Relaxed surfaces of ZrNi3Ga2 (P63/mmc)

Miller indices refer to the conventional cell with roughly a = 4.1 Å, c = 11.5 Å. A slab's termination, or an adsorbate's site, needn't be the most stable one. Unless it was free, the lattice is the bulk crystal's, which may come from another functional.

A (0001) slab (8 Ga, 12 Ni and 4 Zr atoms), relaxed in r2SCAN:
24
Lattice="4.0442 0 0 0 7.0048 0 0 0 26.4874" pbc="T T F"
Ni 0 0.01 7.982
Ga 2.022 5.749 8.339
Ga 0 2.372 8.479
Ni 2.022 1.149 8.989
Ni 0 4.685 9.061
Zr 2.022 3.504 10.286
Zr 0 0.008 10.401
Ni 2.022 1.175 11.726
Ni 0 4.671 11.755
Ga 0 2.344 12.283
Ga 2.022 5.834 12.279
Ni 2.022 3.491 13.214
Ni 0 0.011 13.274
Ga 2.022 1.158 14.205
Ga 0 4.673 14.208
Ni 2.022 5.836 14.732
Ni 0 2.327 14.762
Zr 2.022 3.494 16.087
Zr 0 7.003 16.201
Ni 2.022 5.822 17.426
Ni 0 2.354 17.498
Ga 2.022 1.131 18.008
Ga 0 4.758 18.149
Ni 2.022 3.492 18.505

A (0001) slab with H added as an adsorbate (16 Ga, 1 H, 24 Ni and 8 Zr atoms), relaxed in r2SCAN with the first 26 atoms held:
49
Lattice="4.0442 7.0048 0 -4.0442 7.0048 0 0 0 26.4874" pbc="T T F"
Ni 0 0.01 6.732
Ni 0 7.015 6.732
Ga -2.022 5.749 7.088
Ga 2.022 5.749 7.088
Ga 0 2.371 7.229
Ga 0 9.376 7.229
Ni -2.022 8.153 7.739
Ni 2.022 8.153 7.739
Ni 0 4.685 7.811
Ni 0 11.69 7.811
Zr -2.022 3.504 9.036
Zr 2.022 3.504 9.036
Zr 0 0.008 9.151
Zr 0 7.013 9.151
Ni 0 4.671 10.505
Ni -2.022 8.18 10.476
Ni 2.022 8.18 10.476
Ni 0 11.676 10.505
Ga 0 2.344 11.033
Ga -2.022 5.834 11.029
Ga 2.022 5.834 11.029
Ga 0 9.349 11.033
Ni 0 0.011 12.024
Ni 0 7.016 12.024
Ni -2.022 10.496 11.964
Ni 2.022 10.496 11.964
Ga -2.025 8.162 12.949
Ga 0 4.664 12.956
Ga 2.026 8.163 12.951
Ga 0 11.677 12.95
Ni -2.023 5.832 13.485
Ni 2.022 5.83 13.48
Ni -0.001 9.333 13.503
Ni 0.003 2.32 13.566
Zr -2.01 10.5 14.833
Zr 2.013 10.5 14.827
Zr -0.008 7.008 14.938
Zr -0.006 13.986 14.943
Ni -2.053 5.806 16.159
Ni 2.003 5.808 16.152
Ni -0.008 9.359 16.243
Ni 0.011 2.336 16.354
Ga -1.983 8.112 16.723
Ga 2.011 8.131 16.738
Ga -0.021 4.782 16.864
Ga -0.038 11.75 16.887
Ni 1.982 10.51 17.236
Ni 1.984 3.486 17.299
H 0.75 2.528 17.794

A (0001) slab with H added as an adsorbate (16 Ga, 1 H, 24 Ni and 8 Zr atoms), relaxed in r2SCAN with the first 26 atoms held:
49
Lattice="4.0442 7.0048 0 -4.0442 7.0048 0 0 0 26.4874" pbc="T T F"
Ni 0 0.01 6.732
Ni 0 7.015 6.732
Ga -2.022 5.749 7.088
Ga 2.022 5.749 7.088
Ga 0 2.371 7.229
Ga 0 9.376 7.229
Ni -2.022 8.153 7.739
Ni 2.022 8.153 7.739
Ni 0 4.685 7.811
Ni 0 11.69 7.811
Zr -2.022 3.504 9.036
Zr 2.022 3.504 9.036
Zr 0 0.008 9.151
Zr 0 7.013 9.151
Ni 0 4.671 10.505
Ni -2.022 8.18 10.476
Ni 2.022 8.18 10.476
Ni 0 11.676 10.505
Ga 0 2.344 11.033
Ga -2.022 5.834 11.029
Ga 2.022 5.834 11.029
Ga 0 9.349 11.033
Ni 0 0.011 12.024
Ni 0 7.016 12.024
Ni -2.022 10.496 11.964
Ni 2.022 10.496 11.964
Ga 0 4.67 12.961
Ga -2.028 8.168 12.96
Ga 2.028 8.168 12.96
Ga 0 11.684 12.954
Ni 0 2.33 13.527
Ni -2.02 5.841 13.477
Ni 2.02 5.841 13.477
Ni 0 9.336 13.508
Zr -2.013 10.514 14.838
Zr 2.013 10.514 14.838
Zr 0 7.009 14.95
Zr 0 13.987 14.979
Ni -2.005 5.808 16.156
Ni 2.005 5.808 16.156
Ni 0 9.364 16.202
Ni 0 2.302 16.264
Ga 0 4.656 16.819
Ga -1.986 8.135 16.774
Ga 1.986 8.135 16.774
Ga 0 11.788 16.902
H 0 0.897 16.952
Ni -1.971 10.507 17.26
Ni 1.971 10.507 17.26

A (0001) slab with H added as an adsorbate (16 Ga, 1 H, 24 Ni and 8 Zr atoms), relaxed in r2SCAN with the first 26 atoms held:
49
Lattice="4.0442 7.0048 0 -4.0442 7.0048 0 0 0 26.4874" pbc="T T F"
Ni 0 0.01 6.732
Ni 0 7.015 6.732
Ga -2.022 5.749 7.088
Ga 2.022 5.749 7.088
Ga 0 2.371 7.229
Ga 0 9.376 7.229
Ni -2.022 8.153 7.739
Ni 2.022 8.153 7.739
Ni 0 4.685 7.811
Ni 0 11.69 7.811
Zr -2.022 3.504 9.036
Zr 2.022 3.504 9.036
Zr 0 0.008 9.151
Zr 0 7.013 9.151
Ni 0 4.671 10.505
Ni -2.022 8.18 10.476
Ni 2.022 8.18 10.476
Ni 0 11.676 10.505
Ga 0 2.344 11.033
Ga -2.022 5.834 11.029
Ga 2.022 5.834 11.029
Ga 0 9.349 11.033
Ni 0 0.011 12.024
Ni 0 7.016 12.024
Ni -2.022 10.496 11.964
Ni 2.022 10.496 11.964
Ga -2.022 8.162 12.943
Ga 2.022 8.157 12.94
Ga 0.008 4.679 12.953
Ga -0.007 11.683 12.953
Ni 0.003 2.329 13.502
Ni -2.022 5.831 13.483
Ni -0.003 9.333 13.502
Ni 2.023 5.841 13.575
Zr -2.021 10.483 14.833
Zr 2.023 10.47 14.826
Zr -4.016 7.029 14.933
Zr -0.027 7.03 14.934
Ni -2.021 5.815 16.15
Ni 0.005 2.349 16.246
Ni -0.004 9.351 16.249
Ni 2.024 5.885 16.276
Ga -2.023 8.12 16.773
Ga 2.022 8.165 16.784
Ga -0.005 4.741 16.852
Ga 0.007 11.744 16.851
Ni -2.022 10.473 17.242
Ni 2.023 10.503 17.247
H 2.044 6.484 17.673
